Relaxed surfaces of ZrN2Lu (P4/nmm)

Miller indices refer to the conventional cell with roughly a = 3.3 Å, c = 18.7 Å. A slab's termination, or an adsorbate's site, needn't be the most stable one. Unless it was free, the lattice is the bulk crystal's, which may come from another functional.

A (001) slab (4 Lu, 8 N and 4 Zr atoms), relaxed in r2SCAN with the first 8 atoms held:
16
Lattice="3.2897 0 0 0 3.2897 0 0 0 31.5118" pbc="T T F"
Lu 0.822 0.822 6.416
N 2.467 2.467 6.438
N 0.822 0.822 8.733
Lu 2.467 2.467 8.74
Lu 0.822 0.822 11.103
N 2.467 2.467 11.163
N 0.822 0.822 13.443
Zr 2.467 2.467 13.436
Zr 0.822 0.822 15.744
N 2.467 2.467 15.726
N 0.822 0.822 18.009
Zr 2.467 2.467 18.013
Zr 0.822 0.822 20.282
N 2.467 2.467 20.34
N 0.822 0.822 22.556
Lu 2.467 2.467 22.574

A (001) slab with H added as an adsorbate (1 H, 16 Lu, 32 N and 16 Zr atoms), relaxed in r2SCAN with the first 32 atoms held:
65
Lattice="6.5793 0 0 0 6.5793 0 0 0 31.5118" pbc="T T F"
Lu 0.822 0.822 6.416
Lu 4.112 0.822 6.416
N 2.467 2.467 6.438
N 5.757 2.467 6.438
Lu 0.822 4.112 6.416
Lu 4.112 4.112 6.416
N 2.467 5.757 6.438
N 5.757 5.757 6.438
N 0.822 0.822 8.733
N 4.112 0.822 8.733
Lu 2.467 2.467 8.74
Lu 5.757 2.467 8.74
N 0.822 4.112 8.733
N 4.112 4.112 8.733
Lu 2.467 5.757 8.74
Lu 5.757 5.757 8.74
Lu 0.822 0.822 11.103
Lu 4.112 0.822 11.103
Lu 0.822 4.112 11.103
Lu 4.112 4.112 11.103
N 2.467 2.467 11.163
N 5.757 2.467 11.163
N 2.467 5.757 11.163
N 5.757 5.757 11.163
N 0.822 0.822 13.443
N 4.112 0.822 13.443
Zr 2.467 2.467 13.436
Zr 5.757 2.467 13.436
N 0.822 4.112 13.443
N 4.112 4.112 13.443
Zr 2.467 5.757 13.436
Zr 5.757 5.757 13.436
Zr 0.82 0.822 15.741
Zr 4.115 0.822 15.741
N 2.467 2.468 15.708
N 5.757 2.463 15.715
N 2.467 5.756 15.708
N 5.757 5.761 15.715
Zr 0.82 4.112 15.753
Zr 4.115 4.112 15.753
N 0.813 0.822 18.012
N 4.121 0.822 18.012
Zr 2.467 2.475 17.986
Zr 5.757 2.48 17.997
N 0.815 4.112 18.036
N 4.119 4.112 18.036
Zr 2.467 5.749 17.986
Zr 5.757 5.744 17.997
Zr 0.857 0.822 20.297
Zr 4.078 0.822 20.297
N 5.757 2.479 20.312
Zr 0.87 4.112 20.31
Zr 4.064 4.112 20.31
N 5.757 5.745 20.312
N 2.467 2.464 20.354
N 2.467 5.76 20.354
N 0.751 0.822 22.417
N 4.183 0.822 22.417
Lu 5.757 2.469 22.551
N 0.838 4.112 22.553
N 4.096 4.112 22.553
Lu 5.757 5.755 22.551
Lu 2.467 2.4 22.765
Lu 2.467 5.824 22.765
H 2.467 0.822 24.372

A (001) slab with H added as an adsorbate (1 H, 16 Lu, 32 N and 16 Zr atoms), relaxed in r2SCAN with the first 32 atoms held:
65
Lattice="6.5793 0 0 0 6.5793 0 0 0 31.5118" pbc="T T F"
Lu 0.822 0.822 6.416
Lu 4.112 0.822 6.416
N 2.467 2.467 6.438
N 5.757 2.467 6.438
Lu 0.822 4.112 6.416
Lu 4.112 4.112 6.416
N 2.467 5.757 6.438
N 5.757 5.757 6.438
N 0.822 0.822 8.733
N 4.112 0.822 8.733
Lu 2.467 2.467 8.74
Lu 5.757 2.467 8.74
N 0.822 4.112 8.733
N 4.112 4.112 8.733
Lu 2.467 5.757 8.74
Lu 5.757 5.757 8.74
Lu 0.822 0.822 11.103
Lu 4.112 0.822 11.103
Lu 0.822 4.112 11.103
Lu 4.112 4.112 11.103
N 2.467 2.467 11.163
N 5.757 2.467 11.163
N 2.467 5.757 11.163
N 5.757 5.757 11.163
N 0.822 0.822 13.443
N 4.112 0.822 13.443
Zr 2.467 2.467 13.436
Zr 5.757 2.467 13.436
N 0.822 4.112 13.443
N 4.112 4.112 13.443
Zr 2.467 5.757 13.436
Zr 5.757 5.757 13.436
Zr 0.821 0.821 15.746
Zr 4.114 0.821 15.746
N 2.467 2.467 15.702
N 5.757 2.467 15.709
Zr 0.821 4.114 15.746
Zr 4.114 4.114 15.746
N 2.467 5.757 15.709
N 5.757 5.757 15.72
N 0.817 0.817 18.023
N 4.117 0.817 18.023
Zr 2.467 2.467 17.973
Zr 5.757 2.467 17.997
N 0.817 4.117 18.023
N 4.117 4.117 18.023
Zr 2.467 5.757 17.997
Zr 5.757 5.757 17.997
Zr 0.85 0.85 20.304
Zr 4.084 0.85 20.304
N 2.467 2.467 20.299
N 5.757 2.467 20.344
Zr 0.85 4.084 20.304
Zr 4.084 4.084 20.304
N 2.467 5.757 20.344
N 5.757 5.757 20.315
N 0.812 0.812 22.491
N 4.123 0.812 22.491
N 0.812 4.123 22.491
N 4.123 4.123 22.491
Lu 5.757 2.467 22.614
Lu 2.467 5.757 22.614
Lu 5.757 5.757 22.563
Lu 2.467 2.467 22.846
H 2.467 2.467 24.845

A (001) slab with H added as an adsorbate (1 H, 16 Lu, 32 N and 16 Zr atoms), relaxed in r2SCAN with the first 32 atoms held:
65
Lattice="6.5793 0 0 0 6.5793 0 0 0 31.5118" pbc="T T F"
Lu 2.467 2.467 6.437
Lu 5.757 2.467 6.437
Lu 2.467 5.757 6.437
Lu 5.757 5.757 6.437
N 0.822 0.822 6.456
N 4.112 0.822 6.456
N 0.822 4.112 6.456
N 4.112 4.112 6.456
Zr 0.822 0.822 8.728
Zr 4.112 0.822 8.728
N 2.467 2.467 8.674
N 5.757 2.467 8.674
Zr 0.822 4.112 8.728
Zr 4.112 4.112 8.728
N 2.467 5.757 8.674
N 5.757 5.757 8.674
N 0.822 0.822 10.985
N 4.112 0.822 10.985
Zr 2.467 2.467 11.009
Zr 5.757 2.467 11.009
N 0.822 4.112 10.985
N 4.112 4.112 10.985
Zr 2.467 5.757 11.009
Zr 5.757 5.757 11.009
Zr 0.822 0.822 13.269
Zr 4.112 0.822 13.269
N 2.467 2.467 13.293
N 5.757 2.467 13.293
Zr 0.822 4.112 13.269
Zr 4.112 4.112 13.269
N 2.467 5.757 13.293
N 5.757 5.757 13.293
N 0.823 0.823 15.552
N 4.112 0.823 15.552
Zr 2.467 2.467 15.571
Zr 5.757 2.467 15.57
N 0.823 4.112 15.552
N 4.112 4.112 15.552
Zr 2.467 5.757 15.57
Zr 5.757 5.757 15.57
Lu 0.822 0.822 17.866
Lu 4.113 0.822 17.866
N 2.467 2.467 17.899
N 5.757 2.467 17.872
Lu 0.822 4.113 17.866
Lu 4.113 4.113 17.866
N 2.467 5.757 17.872
N 5.757 5.757 17.877
Lu 2.467 2.467 20.183
Lu 5.757 2.467 20.228
Lu 2.467 5.757 20.228
Lu 5.757 5.757 20.193
N 0.829 0.829 20.308
N 4.105 0.829 20.308
N 0.829 4.105 20.308
N 4.105 4.105 20.308
Lu 0.784 0.784 22.547
Lu 4.15 0.784 22.547
Lu 0.784 4.15 22.547
Lu 4.15 4.15 22.547
N 5.757 2.467 22.592
N 2.467 5.757 22.592
N 5.757 5.757 22.582
N 2.467 2.467 22.755
H 2.467 2.467 23.79
